Relaxed structures: Cmcm TiSi2(001) on P63/mmc TiSe(10-10)

2 cells of TiSi2(001) on 2 of TiSe(10-10), with [100] along [1-210]; the film is strained by +0.0% and −3.1% in the plane and +1.3% along its normal. The learned potential PET-MAD placed the film on the substrate, for up to three pairs of terminations. DFT then relaxed up to 6 Å on each side of the interface, with the rest of the substrate held and the rest of the film rigid, and the same atoms of each slab alone.

The interface (16 Se, 28 Si and 30 Ti atoms), relaxed in r2SCAN+rVV10:
74
Lattice="3.4147 0 0 0 13.5063 0 0 0 38.4" pbc="T T F"
Se 3.413 1.687 7.428
Se 3.413 8.441 7.428
Ti 1.705 0.195 8.709
Ti 1.706 3.178 8.707
Ti 1.705 6.948 8.709
Ti 1.706 9.931 8.707
Se 3.414 5.065 9.293
Se 3.414 11.819 9.293
Se 1.703 1.69 10.619
Se 1.703 8.443 10.619
Ti 3.412 3.418 11.415
Ti 3.411 6.711 11.412
Ti 3.412 10.171 11.415
Ti 3.411 13.464 11.412
Se 1.705 5.067 12.421
Se 1.705 11.82 12.421
Se 3.414 1.638 13.428
Se 3.414 8.442 13.458
Ti 1.707 10.178 14.34
Ti 1.707 3.301 14.373
Ti 1.707 13.464 14.358
Ti 1.707 6.77 14.573
Se 0 4.942 15.265
Se 3.414 11.85 15.431
Se 1.709 1.558 16.532
Se 1.709 8.545 16.488
Ti 0.001 6.679 17.049
Ti 0.001 3.349 17.464
Ti 0.002 0.13 17.985
Se 1.709 5.101 17.983
Se 1.71 11.517 18.273
Ti 0.003 9.192 18.468
Si 0.003 2.417 19.97
Si 0.003 6.944 20.047
Si 1.71 0.333 20.067
Ti 0.003 11.63 20.247
Ti 1.71 4.724 20.346
Si 1.71 9.384 20.278
Si 1.71 6.822 21.877
Si 0.003 0.05 21.961
Ti 1.71 2.046 22.034
Si 0.003 4.054 21.972
Ti 0.003 8.837 22.046
Si 1.71 10.996 22.023
Si 1.71 0.089 23.774
Si 0.003 2.649 23.828
Ti 1.71 4.831 23.78
Si 0.003 6.835 23.764
Si 1.711 9.429 23.82
Ti 0.003 11.584 23.813
Si 0.002 0.049 25.603
Ti 1.711 2.048 25.603
Si 0.002 4.229 25.602
Si 1.709 6.802 25.603
Ti 0.004 8.801 25.603
Si 1.71 10.982 25.602
Si 1.711 0.09 27.378
Si 0.003 2.647 27.374
Ti 1.71 4.851 27.36
Si 0.003 6.843 27.378
Si 1.71 9.4 27.374
Ti 0.003 11.604 27.36
Si 0.005 0.062 29.21
Ti 1.711 2.066 29.169
Si 0.003 4.211 29.157
Si 1.713 6.815 29.21
Ti 0.004 8.819 29.169
Si 1.71 10.964 29.157
Ti 1.711 4.842 30.885
Ti 0.003 11.595 30.885
Si 1.713 0.115 30.952
Si 0.005 6.869 30.952
Si 0.001 2.827 31.081
Si 1.709 9.58 31.081

The strained slab of Cmcm TiSi2(001) alone (28 Si and 14 Ti atoms), relaxed in r2SCAN+rVV10:
42
Lattice="3.4147 0 0 0 13.5063 0 0 0 24" pbc="T T F"
Si 0.001 2.764 6.502
Si 1.709 9.517 6.502
Si 1.709 0.042 6.601
Si 0.001 6.795 6.601
Ti 1.709 4.769 6.676
Ti 0.001 11.522 6.676
Si 0.001 0.008 8.335
Si 1.709 6.761 8.335
Ti 1.709 2.025 8.386
Si 0.001 4.153 8.404
Ti 0.001 8.778 8.386
Si 1.709 10.906 8.404
Si 1.709 0.036 10.183
Si 0.002 2.611 10.201
Ti 1.709 4.782 10.209
Si 0.001 6.79 10.183
Si 1.709 9.364 10.201
Ti 0.001 11.535 10.209
Ti 1.71 1.991 12.002
Si 0.001 4.172 12.002
Si 1.708 6.745 12.003
Ti 0.002 8.744 12.002
Si 1.708 10.925 12.002
Si 0.001 13.498 12.003
Si 1.709 0.032 13.777
Si 0.001 2.59 13.774
Ti 1.709 4.794 13.76
Si 0.002 6.786 13.777
Si 1.709 9.343 13.774
Ti 0.001 11.547 13.76
Si 0.004 0.004 15.61
Ti 1.71 2.009 15.569
Si 0.001 4.154 15.557
Si 1.711 6.757 15.61
Ti 0.002 8.762 15.569
Si 1.709 10.907 15.557
Ti 1.709 4.784 17.285
Ti 0.002 11.537 17.285
Si 1.711 0.058 17.352
Si 0.004 6.811 17.352
Si 0 2.77 17.48
Si 1.707 9.523 17.48
